Relaxed structures: amorphous Si56La44 oxide

A learned potential made each cell by melting and quenching, and set its density. DFT then relaxed only the atoms.

A cell of the glass (La12O50Si16), relaxed in r2SCAN:
78
Lattice="10.4902 0 0 0 10.4902 0 0 0 10.4902" pbc="T T T"
La 5.719 9.519 0.098
O 7.26 6.991 0.341
O 2.937 2.655 0.585
O 9.589 5.9 0.696
O 1.397 10.089 1.032
La 2.336 7.178 1.07
Si 0.339 4.843 1.17
O 10.379 3.324 1.388
Si 8.564 6.962 1.42
O 9.219 8.446 1.565
O 9.205 0.699 1.904
Si 3.535 2.274 2.06
La 5.912 5.066 2.053
O 4.308 6.551 2.094
O 6.948 9.785 2.051
O 3.574 0.625 2.157
O 5.046 2.809 2.258
O 1.076 5.679 2.308
Si 8.555 9.768 2.346
Si 2.224 10.154 2.413
O 7.854 6.56 2.8
O 2.737 8.679 2.806
O 2.551 2.835 3.223
O 7.688 3.791 3.158
La 0.108 2.234 3.407
O 1.325 0.269 3.62
La 6.651 1.46 3.649
O 8.696 9.688 3.956
O 5.114 5.288 4.404
La 3.643 7.188 4.435
Si 8.411 4.063 4.556
O 9.881 4.795 4.559
O 5.629 0.035 4.972
La 7.979 7.796 4.995
O 8.687 2.564 5.126
O 1.972 5.556 5.112
O 5.634 2.941 5.288
La 3.055 3.301 5.49
Si 0.421 5.712 5.533
O 3.346 9.25 5.472
Si 5.877 4.493 5.578
O 7.472 4.938 5.604
O 10.314 7.22 5.621
O 0.988 2.359 5.717
O 5.768 7.555 5.967
Si 4.428 10.353 6.012
La 1.307 10.461 6.033
O 3.477 1.144 6.316
O 8.597 8.921 6.931
O 5.111 4.834 7.008
O 0.241 5.168 7.066
La 9.822 3.027 7.375
Si 5.174 8.072 7.357
O 5.01 9.691 7.431
O 9.949 0.644 7.543
O 3.693 7.43 7.619
O 7.323 0.659 7.886
Si 8.654 10.198 7.907
O 1.655 9.23 7.953
La 10.102 7.309 8.165
O 6.012 2.893 8.454
Si 5.097 4.196 8.514
O 8.164 6.016 8.459
O 6.118 7.736 8.679
Si 2.676 8.219 8.675
O 3.539 3.965 8.895
O 1.218 2.562 9.014
Si 7.058 1.788 9.068
O 8.517 2.421 9.349
Si 6.914 6.44 9.305
O 1.64 7.127 9.288
O 8.953 9.611 9.397
O 5.78 5.261 9.579
Si 2.265 3.463 9.832
O 3.601 8.707 9.923
La 10.391 0.859 10.301
O 6.313 1.103 10.305
O 1.479 4.775 10.427

A cell of the glass (La12O50Si16), relaxed in r2SCAN:
78
Lattice="10.4902 0 0 0 10.4902 0 0 0 10.4902" pbc="T T T"
O 3.275 3.726 0.109
O 6.889 4.855 0.301
O 0.378 3.518 0.378
Si 2.814 5.144 0.711
O 5.435 9.391 0.651
O 5.858 2.519 0.889
O 0.005 10.063 0.948
La 5.899 7.036 0.978
O 2.492 0.288 1.101
Si 1.526 9.449 1.136
O 8.436 2.867 1.166
Si 7.014 3.57 1.322
O 3.953 6.022 1.43
La 4.635 0.782 1.888
Si 0.319 4.134 1.86
O 1.719 5.007 1.943
O 9.644 5.223 2.094
La 8.867 0.809 2.27
O 1.79 8.451 2.362
O 6.778 4.184 2.842
O 6.845 10.166 2.945
O 0.312 2.926 2.992
O 6.686 7.492 3.111
O 5.032 2.294 3.667
La 8.612 6.147 3.916
La 2.299 6.737 3.879
Si 6.683 8.911 3.92
Si 6.444 3.02 3.998
O 7.757 2.086 4.114
Si 1.166 2.948 4.4
O 2.004 4.312 4.531
O 2.179 1.715 4.599
O 9.891 0.004 4.71
O 5.355 9.134 4.834
O 8.001 8.645 4.877
O 4.206 5.942 5.147
O 0.188 6.771 5.126
O 2.791 8.764 5.311
O 6.214 3.695 5.433
O 0.122 2.892 5.695
La 3.902 3.432 5.682
O 8.576 4.774 5.681
Si 9.009 9.612 5.75
Si 4.225 8.981 5.999
La 1.388 0.052 6.146
O 6.621 6.401 6.351
La 8.084 2.375 6.518
Si 4.982 6.285 6.525
O 10.028 8.657 6.613
Si 0.08 6.839 6.788
O 4.067 10.403 6.848
O 8.314 0.045 6.872
Si 7.853 5.521 6.921
O 4.584 7.791 7.031
Si 0.646 3.648 7.118
O 0.699 5.25 7.089
O 5.712 1.954 7.433
O 2.088 2.956 7.44
O 9.037 6.519 7.5
O 4.603 5.111 7.57
O 1.158 7.498 7.918
Si 4.938 0.665 8.055
O 7.457 4.445 8.063
O 9.995 3.18 8.176
O 0.679 0.311 8.32
O 5.955 10.065 8.64
La 9.556 9.342 9.132
O 3.999 1.328 9.191
La 5.211 3.585 9.209
Si 1.275 7.226 9.533
La 1.689 1.829 9.701
La 9.213 4.865 9.771
O 7.277 8.099 9.837
O 2.212 5.98 9.93
O 10.238 6.985 10.013
Si 6.627 9.584 10.044
O 1.778 8.633 10.181
O 7.856 0.061 10.465

A cell of the glass (La14O53Si16), relaxed in r2SCAN:
83
Lattice="10.7403 0 0 0 10.7403 0 0 0 10.7403" pbc="T T T"
Si 2.351 5.427 0.017
La 5.517 5.522 0.132
O 0.676 10.129 0.119
O 9.905 6.954 0.159
O 3.411 4.272 0.502
O 5.677 9.132 0.494
O 8.155 9.89 0.47
La 7.968 1.599 0.598
O 5.752 0.949 1.23
O 6.147 3.641 1.291
O 1.643 6.095 1.327
La 10.321 4.809 1.401
O 10.204 2.415 1.486
La 3.591 2.06 1.566
La 10.286 8.692 1.758
Si 5.463 10.202 1.757
O 3.88 10.058 2.012
O 1.609 0.967 2.381
Si 0.064 1.341 2.541
O 9.719 0.129 2.707
O 1.602 8.45 2.811
Si 6.532 3.596 2.855
O 4.711 6.2 2.938
O 7.693 2.5 3.028
O 9.717 6.461 3.104
O 6.379 10.013 3.106
O 1.345 4.108 3.332
O 6.988 5.023 3.526
La 2.45 6.335 3.463
O 5.128 3.223 3.613
O 6.68 7.615 3.923
Si 5.912 6.184 4.03
O 10.69 1.947 4.129
O 3.728 1.275 4.191
La 2.58 10.005 4.221
Si 0.495 3.439 4.512
Si 6.24 9.073 4.468
Si 9.728 5.942 4.625
La 8.329 0.954 4.679
O 9.834 4.283 4.701
Si 4.742 2.272 4.912
O 0.511 6.331 5.188
O 4.831 9.239 5.208
O 7.37 9.627 5.504
O 6.105 1.72 5.596
O 5.533 5.945 5.595
O 2.535 7.819 5.592
O 0.114 8.995 5.55
O 8.695 6.358 5.781
O 1.261 3.329 5.944
O 3.986 3.269 5.979
Si 0.976 7.724 6.019
Si 2.654 3.582 6.816
O 8.73 0.739 6.971
La 7.191 4.867 7.082
O 2.548 5.13 7.211
La 8.988 8.604 7.157
O 3.689 0.762 7.347
La 5.735 10.672 7.446
La 4.026 6.986 7.492
O 0.668 7.32 7.544
O 9.057 3.312 7.727
La 0.153 5.071 7.929
Si 8.738 1.778 8.215
O 2.379 2.761 8.193
O 1.364 0.284 8.502
O 8.736 6.34 8.51
Si 2.726 1.189 8.556
O 5.728 5.568 8.568
O 4.113 8.972 8.592
O 7.035 9.209 8.801
O 9.969 9.465 8.84
O 7.3 1.721 8.993
O 9.833 1.288 9.415
Si 0.069 10.657 9.443
O 1.05 4.796 9.999
O 3.26 6.588 10.031
O 3.321 0.981 10.062
Si 8.61 6.387 10.133
Si 7.121 8.974 10.389
La 3.011 9.225 10.496
O 7.33 7.339 10.599
O 8.298 4.914 10.731

A cell of the glass (La12O50Si16), relaxed in r2SCAN:
78
Lattice="10.4902 0 0 0 10.4902 0 0 0 10.4902" pbc="T T T"
Si 9.14 1.305 0.283
O 9.488 2.908 0.347
O 10.464 0.459 0.676
O 5.269 7.112 0.753
O 6.375 9.91 0.806
O 5.55 3.063 1.041
La 4.07 9.468 1.027
O 8.144 1.179 1.595
La 2.321 5.42 1.606
O 3.061 3.282 1.893
O 2.441 7.809 1.928
O 4.075 1.001 2.117
La 1.507 1.486 2.127
Si 7.284 10.325 2.056
Si 4.477 2.554 2.188
O 8.28 9.051 2.324
Si 5.517 6.843 2.36
O 7.005 6.249 2.722
O 4.394 5.764 2.785
O 0.114 8.071 2.971
O 5.222 8.295 3.029
Si 1.703 8.398 3.244
O 1.981 9.992 3.33
O 10.331 3.144 3.358
O 6.743 0.342 3.485
Si 9.227 8.655 3.55
O 5.097 2.914 3.664
La 7.961 2.637 3.776
O 1.798 4.902 3.862
Si 7.474 6.224 4.314
Si 0.981 3.582 4.457
O 8.615 7.447 4.48
O 9.49 9.921 4.527
O 1.794 2.166 4.628
O 2.041 7.762 4.697
O 8.165 4.845 4.751
La 3.941 5.889 5.11
La 5.804 9.331 5.122
O 6.189 6.68 5.156
Si 4.904 2.492 5.304
O 4.431 0.928 5.463
O 8.907 1.703 5.733
La 2.166 0.091 5.805
O 6.436 2.721 5.766
O 0.567 4.179 5.94
Si 9.06 0.119 6.007
O 3.937 3.615 6.024
La 0.255 6.517 6.068
O 7.689 9.888 6.538
O 4.304 8.11 6.565
O 10.358 10.261 6.918
O 2.591 6.209 7.109
La 8.051 3.674 7.25
O 8.766 6.016 7.443
Si 3.173 7.681 7.657
O 2.131 8.907 7.689
O 2.493 1.337 7.846
La 2.126 3.71 7.84
O 10.221 3.467 8.379
O 0.373 7.043 8.393
Si 9.34 6.648 8.838
O 6.276 7.072 8.819
La 6.916 9.419 8.919
O 6.59 3.353 9.027
O 4.698 10.44 9.016
Si 3.466 0.98 9.118
La 0.329 9.549 9.116
O 3.696 7.37 9.218
O 8.601 0.637 9.418
O 4.011 2.541 9.432
O 8.834 8.097 9.385
Si 5.079 6.571 9.694
Si 5.306 3.447 9.942
Si 10.193 4.038 9.889
O 4.643 4.986 9.852
O 9.341 5.441 9.977
O 2.498 0.391 10.301
O 1.263 4.273 10.269

A cell of the glass (La12O50Si16), relaxed in r2SCAN:
78
Lattice="10.4902 0 0 0 10.4902 0 0 0 10.4902" pbc="T T T"
La 7.037 8.53 0.08
Si 4.756 2.199 0.177
La 2.784 5.794 0.181
O 2.9 8.454 0.291
O 9.851 4.677 0.402
La 1.022 2.631 0.552
O 8.747 10.145 0.651
O 6.036 6.593 1.081
O 9.258 7.199 1.061
O 7.098 3.904 1.204
O 5.241 2.137 1.778
O 1.996 4.281 1.807
Si 2.406 8.523 1.816
O 0.791 8.752 1.887
O 9.772 2.291 2.033
Si 6.035 3.461 2.339
O 6.439 9.448 2.269
La 8.025 1.025 2.424
O 2.75 7.061 2.393
Si 10.132 7.722 2.353
Si 5.973 6.145 2.643
O 3.012 9.856 2.578
La 9.153 4.522 2.68
O 5.054 4.738 2.774
O 0.146 6.411 3.092
O 9.089 8.595 3.219
O 7.337 5.829 3.399
O 5.18 7.34 3.454
O 6.964 2.954 3.582
Si 5.849 8.799 3.595
La 2.156 5.343 3.861
Si 3.259 10.149 4.144
O 4.84 9.796 4.426
O 0.302 4.05 4.535
O 8.582 0.241 4.609
Si 8.552 9.113 4.627
O 2.971 1.143 4.708
O 6.993 8.63 4.777
O 2.379 9.08 4.955
La 6.781 3.897 5.847
O 1.367 6.826 5.798
O 4.781 2.717 5.896
Si 9.996 4.082 5.936
O 8.913 5.284 6.048
O 9.297 8.74 5.977
O 9.179 2.699 6.145
Si 3.576 1.725 6.16
Si 2.219 8.102 6.233
O 3.748 7.592 6.714
La 9.63 0.548 6.78
O 5.713 5.76 6.849
O 2.303 2.47 6.93
La 5.795 9.475 6.921
O 3.116 4.999 6.977
O 3.928 0.404 7.057
O 0.549 4.4 7.171
O 7.166 0.808 7.372
Si 4.248 6.129 7.381
La 10.035 7.037 7.404
O 1.479 8.891 7.432
Si 2.045 3.937 7.635
O 7.074 3.306 8.208
O 9.09 9.422 8.649
Si 7.195 1.778 8.681
O 4.343 6.262 8.977
O 5.498 9.089 9.023
La 2.858 10.011 9.14
O 2.013 3.925 9.224
O 8.726 1.472 9.256
O 8.449 6.429 9.3
La 6.427 5.03 9.634
O 0.596 6.636 9.598
O 0.558 0.456 9.719
Si 9.483 0.041 9.768
O 6.049 1.497 9.835
O 4.613 3.758 10.313
Si 9.721 6.166 10.317
O 3.387 1.383 10.463

A cell of the glass (La12O50Si16), relaxed in r2SCAN:
78
Lattice="10.4902 0 0 0 10.4902 0 0 0 10.4902" pbc="T T T"
O 10.019 9.985 0.009
O 9.385 6.937 0.07
Si 5.438 4.228 0.434
La 2.185 3.62 0.641
O 4.192 5.232 0.568
La 3.487 7.559 0.551
O 2.329 9.693 0.628
O 8.218 2.417 0.678
O 1.472 5.976 0.694
O 4.977 2.782 1.013
O 6.776 4.63 1.32
O 6.095 7.903 1.293
Si 7.932 3.506 1.808
O 5.989 0.07 2.038
La 8.886 0.362 2.059
O 0.424 1.51 2.128
La 8.177 6.695 2.112
O 9.147 4.458 2.261
Si 5.837 8.988 2.471
O 9.662 8.636 2.579
O 4.156 8.84 2.724
O 2.767 2.561 2.763
O 7.469 2.698 3.15
O 1.713 7.99 3.096
Si 1.551 1.604 3.248
La 5.141 2.159 3.422
O 6.861 8.594 3.644
Si 2.811 9.064 3.632
O 2.19 0.093 3.709
Si 0.144 7.913 3.67
O 9.865 6.502 3.908
O 8.943 0.397 4.483
O 4.94 4.243 4.462
O 0.932 2.197 4.637
O 7.348 5.61 4.629
La 9.231 3.991 4.684
O 0.111 8.67 5.1
O 3.253 8.715 5.148
Si 5.865 5.296 5.246
O 5.16 6.784 5.326
O 4.162 1.689 5.576
O 2.605 6.148 5.635
La 8.095 7.924 5.576
O 6.565 0.687 5.718
Si 8.211 0.785 5.857
Si 3.678 7.27 5.861
La 0.724 0.174 6.03
La 2.449 3.891 5.958
O 8.667 2.246 6.349
O 0.04 4.755 6.403
Si 5.241 1.125 6.6
O 6.15 4.722 6.769
O 8.84 10.198 6.963
O 1.643 2.002 7.261
O 9.122 6.898 7.405
O 3.919 7.768 7.396
O 6.55 8.392 7.49
O 4.739 10.356 7.504
O 5.72 2.241 7.719
Si 9.81 5.433 7.713
O 3.782 4.13 7.784
Si 5.338 3.87 7.89
Si 5.057 8.781 7.948
O 8.752 4.399 8.344
O 1.345 0.014 8.743
Si 1.733 1.638 8.82
O 0.516 5.637 8.825
La 8.787 2.273 8.881
La 8.338 8.781 9.078
O 5.958 4.109 9.384
O 4.828 8.839 9.545
O 7.318 0.248 9.572
O 3.103 1.905 9.627
O 1.1 8.037 9.615
O 0.618 2.481 9.654
Si 0.423 6.606 10.12
Si 1.067 9.613 10.137
La 5.187 0.708 10.161
